Relaxed surfaces of Ni6GaCo (P4/mmm)

Miller indices refer to the conventional cell with roughly a = 3.5 Å, c = 14.1 Å. A slab's termination, or an adsorbate's site, needn't be the most stable one. Unless it was free, the lattice is the bulk crystal's, which may come from another functional.

A (114) slab (12 Co, 12 Ga and 72 Ni atoms, net moment 65.8 μB), relaxed in r2SCAN:
96
Lattice="4.9527 0 0 0 17.2807 0 0 0 24.2315" pbc="T T F"
Ga 0 10.165 6.89
Ga 2.476 14.489 6.893
Co 0 1.517 7.126
Ni 2.476 1.534 7.146
Ni 1.231 3.672 7.133
Ni 3.721 3.672 7.133
Ni 0 5.797 7.108
Co 2.476 5.832 7.119
Ni 1.24 7.953 7.067
Ni 3.713 7.953 7.067
Ni 2.476 10.143 7.053
Ni 1.241 12.333 7.064
Ni 3.711 12.333 7.064
Ni 0 14.521 7.093
Ni 1.242 16.689 7.114
Ni 3.711 16.689 7.114
Ni 0 8.741 9.044
Ni 1.23 10.891 9.034
Ni 3.723 10.891 9.034
Ni 2.476 13.087 9.045
Ni 0 0.105 9.112
Co 2.476 0.096 9.073
Ni 1.243 2.258 9.113
Ni 3.71 2.258 9.113
Co 0 4.4 9.086
Ni 2.476 4.393 9.111
Ni 1.235 6.532 9.058
Ni 3.718 6.532 9.058
Ga 2.476 8.728 9.074
Ga 0 13.065 9.073
Ni 1.249 15.257 9.082
Ni 3.703 15.257 9.082
Ni 1.237 0.833 11.113
Ni 3.716 0.833 11.113
Ni 0 2.984 11.114
Co 2.476 2.992 11.131
Ni 1.238 5.113 11.098
Ni 3.715 5.113 11.098
Ga 0 7.313 11.104
Ni 2.476 7.294 11.099
Ni 1.239 9.475 11.09
Ni 3.714 9.475 11.09
Ni 0 11.646 11.086
Ga 2.476 11.64 11.072
Ni 1.241 13.837 11.102
Ni 3.712 13.837 11.102
Co 0 15.947 11.093
Ni 2.476 15.978 11.1
Co 0 1.581 13.138
Ni 2.476 1.55 13.132
Ni 1.241 3.691 13.129
Ni 3.712 3.691 13.129
Ni 0 5.882 13.146
Ni 1.239 8.052 13.141
Ni 3.714 8.052 13.141
Ga 0 10.215 13.128
Ni 2.476 10.234 13.133
Ni 1.238 12.414 13.134
Ni 3.715 12.414 13.134
Ni 0 14.544 13.118
Co 2.476 14.536 13.1
Ni 1.237 16.695 13.118
Ni 3.716 16.695 13.118
Ga 2.476 5.888 13.159
Ni 0 0.143 15.12
Ni 1.249 2.27 15.15
Ni 3.703 2.27 15.15
Co 0 13.128 15.145
Ni 2.476 13.134 15.12
Ni 1.243 15.27 15.118
Ni 3.71 15.27 15.118
Co 2.476 0.152 15.158
Ni 2.476 4.441 15.187
Ga 0 4.463 15.158
Ni 1.23 6.637 15.197
Ni 3.723 6.637 15.197
Ni 0 8.787 15.187
Ga 2.476 8.8 15.158
Ni 1.235 10.996 15.173
Ni 3.718 10.996 15.173
Ni 1.242 0.839 17.118
Ni 3.711 0.839 17.118
Ni 0 3.007 17.139
Ni 0 11.731 17.123
Co 2.476 11.696 17.113
Ni 1.231 13.856 17.099
Ni 3.721 13.856 17.099
Co 0 16.011 17.105
Ni 2.476 15.994 17.086
Ni 1.241 5.195 17.167
Ni 3.711 5.195 17.167
Ni 2.476 7.385 17.178
Ni 1.24 9.575 17.164
Ni 3.713 9.575 17.164
Ga 2.476 3.039 17.338
Ga 0 7.363 17.342

A (001) slab (2 Co, 2 Ga and 12 Ni atoms, net moment 10.4 μB), relaxed in r2SCAN with the first 8 atoms held:
16
Lattice="3.5021 0 0 0 3.5021 0 0 0 26.3749" pbc="T T F"
Ni 1.751 0 10.493
Ni 0 1.751 10.493
Ni 1.751 1.751 12.237
Co 0 0 12.261
Ni 1.751 0 13.975
Ni 0 1.751 13.975
Ga 0 0 15.791
Ni 1.751 1.751 15.78
Ni 1.751 0 7.091
Ni 0 1.751 7.091
Co 0 0 8.704
Ni 1.751 1.751 8.764
Ni 1.751 0 17.557
Ni 0 1.751 17.557
Ga 0 0 19.338
Ni 1.751 1.751 19.288

A (113) slab (10 Co, 10 Ga and 60 Ni atoms, net moment 55.1 μB), relaxed in r2SCAN with the first 32 atoms held:
80
Lattice="4.9527 0 0 2.4763 15.9905 0 0 0 24.7097" pbc="T T F"
Ni 3.715 11.964 10.299
Ni 6.191 11.964 10.299
Ga 2.476 9.811 10.568
Ni 4.953 9.801 10.563
Ni 1.238 7.628 10.821
Ni 3.715 7.628 10.821
Ni 2.476 5.514 11.11
Co 4.953 5.535 11.121
Ni 1.238 3.393 11.396
Ni 3.715 3.393 11.396
Co 2.476 1.252 11.67
Ni 4.953 1.273 11.682
Ni 3.715 15.149 11.971
Ni 6.191 15.149 11.971
Ga 2.476 12.966 12.223
Ni 4.953 12.976 12.228
Ni 3.715 10.813 12.492
Ni 6.191 10.813 12.492
Ni 2.476 8.651 12.756
Ga 4.953 8.661 12.761
Ni 1.238 6.477 13.014
Ni 3.715 6.477 13.014
Co 2.476 4.384 13.314
Ni 4.953 4.363 13.303
Ni 1.238 2.243 13.589
Ni 3.715 2.243 13.589
Ni 2.476 0.123 13.874
Co 4.953 0.101 13.863
Ni 3.715 13.999 14.163
Ni 6.191 13.999 14.163
Ni 2.476 11.825 14.421
Ga 4.953 11.815 14.416
Ni 1.249 5.635 7.156
Ni 3.704 5.635 7.156
Co 2.476 3.555 7.383
Ni 4.953 3.56 7.392
Ni 1.235 1.456 7.629
Ni 3.718 1.456 7.629
Ga 2.476 15.248 7.699
Ni 4.953 15.306 7.899
Ni 3.71 13.145 8.157
Ni 6.195 13.145 8.157
Ga 4.953 10.981 8.258
Ni 2.476 10.981 8.412
Ni 3.71 8.81 8.652
Ni 6.195 8.81 8.652
Co 2.476 6.743 8.89
Ni 4.953 6.698 8.934
Ni 1.235 4.562 9.256
Ni 3.718 4.562 9.256
Ni 2.476 2.406 9.518
Co 4.953 2.396 9.485
Ni 1.228 0.298 9.773
Ni 3.725 0.298 9.773
Ni 2.476 14.142 10.028
Ga 4.953 14.118 10.052
Ni 3.706 9.675 14.696
Ni 6.2 9.675 14.696
Ga 2.476 7.513 14.929
Ni 4.953 7.493 14.957
Ni 1.226 5.336 15.198
Ni 3.726 5.336 15.198
Ni 2.476 3.22 15.452
Co 4.953 3.212 15.518
Ni 1.239 1.036 15.791
Ni 3.714 1.036 15.791
Ni 2.476 14.938 16.024
Co 4.953 14.905 16.005
Ni 3.717 12.816 16.31
Ni 6.188 12.816 16.31
Ni 4.953 10.651 16.578
Ga 2.476 10.658 16.739
Ni 3.717 8.494 16.83
Ni 6.189 8.494 16.83
Ni 2.476 6.339 17.077
Ni 1.232 4.22 17.345
Ni 3.721 4.22 17.345
Ga 4.953 6.402 17.283
Ni 4.953 2.145 17.549
Co 2.476 2.167 17.545

A (112) slab (10 Co, 10 Ga and 60 Ni atoms, net moment 54.3 μB), relaxed in r2SCAN:
80
Lattice="4.9527 0 0 0 15.0012 0 0 0 25.6695" pbc="T T F"
Ni 1.244 2.941 7.17
Ni 3.709 2.941 7.17
Ga 2.476 0.807 7.449
Ni 0 0.905 7.662
Co 0 8.267 7.719
Ni 2.476 8.275 7.684
Ni 1.254 6.248 8.213
Ni 3.699 6.248 8.213
Ni 1.238 13.817 8.201
Ni 3.715 13.817 8.201
Ga 0 11.697 8.582
Co 2.476 4.236 8.723
Ni 2.476 11.711 8.736
Ni 0 4.247 8.788
Ni 1.233 9.622 9.268
Ni 3.72 9.622 9.268
Ni 1.25 2.184 9.381
Ni 3.703 2.184 9.381
Ni 2.476 0.074 9.91
Ni 0 7.523 9.94
Co 2.476 7.56 9.873
Ga 0 0.056 9.95
Ni 1.238 5.451 10.526
Ni 3.714 5.451 10.526
Ni 1.233 12.946 10.477
Ni 3.72 12.946 10.477
Ni 0 10.872 11.049
Co 0 3.382 11.097
Ni 2.476 3.402 11.109
Ga 2.476 10.869 11.07
Ni 1.237 8.757 11.64
Ni 3.715 8.757 11.64
Ni 1.239 1.346 11.694
Ni 3.713 1.346 11.694
Co 0 6.721 12.241
Ni 2.476 6.705 12.249
Ga 2.476 14.217 12.25
Ni 0 14.227 12.255
Ni 1.238 4.639 12.835
Ni 3.715 4.639 12.835
Ni 1.238 12.14 12.835
Ni 3.715 12.14 12.835
Ni 0 2.573 13.42
Co 2.476 2.557 13.428
Ga 0 10.062 13.42
Ni 2.476 10.052 13.414
Ni 1.239 0.521 14.03
Ni 3.714 0.521 14.03
Ni 1.237 7.932 13.976
Ni 3.716 7.932 13.976
Ni 0 5.876 14.56
Co 2.476 5.896 14.573
Ga 0 13.41 14.6
Ni 2.476 13.407 14.621
Ni 1.238 3.827 15.143
Ni 3.715 3.827 15.143
Ni 1.243 11.333 15.193
Ni 3.709 11.333 15.193
Ni 2.476 1.755 15.73
Ga 2.476 9.222 15.719
Co 0 1.718 15.797
Ni 0 9.204 15.759
Ni 1.226 7.094 16.289
Ni 3.726 7.094 16.289
Ni 1.244 14.658 16.401
Ni 3.709 14.658 16.401
Co 0 5.042 16.946
Ni 2.476 5.032 16.881
Ni 0 12.568 16.934
Ga 2.476 12.582 17.088
Ni 1.222 3.03 17.457
Ni 3.73 3.03 17.457
Ni 1.239 10.462 17.468
Ni 3.714 10.462 17.468
Ni 0 1.003 17.985
Co 2.476 1.011 17.951
Ni 2.476 8.373 18.008
Ga 0 8.471 18.221
Ni 1.232 6.337 18.5
Ni 3.72 6.337 18.5
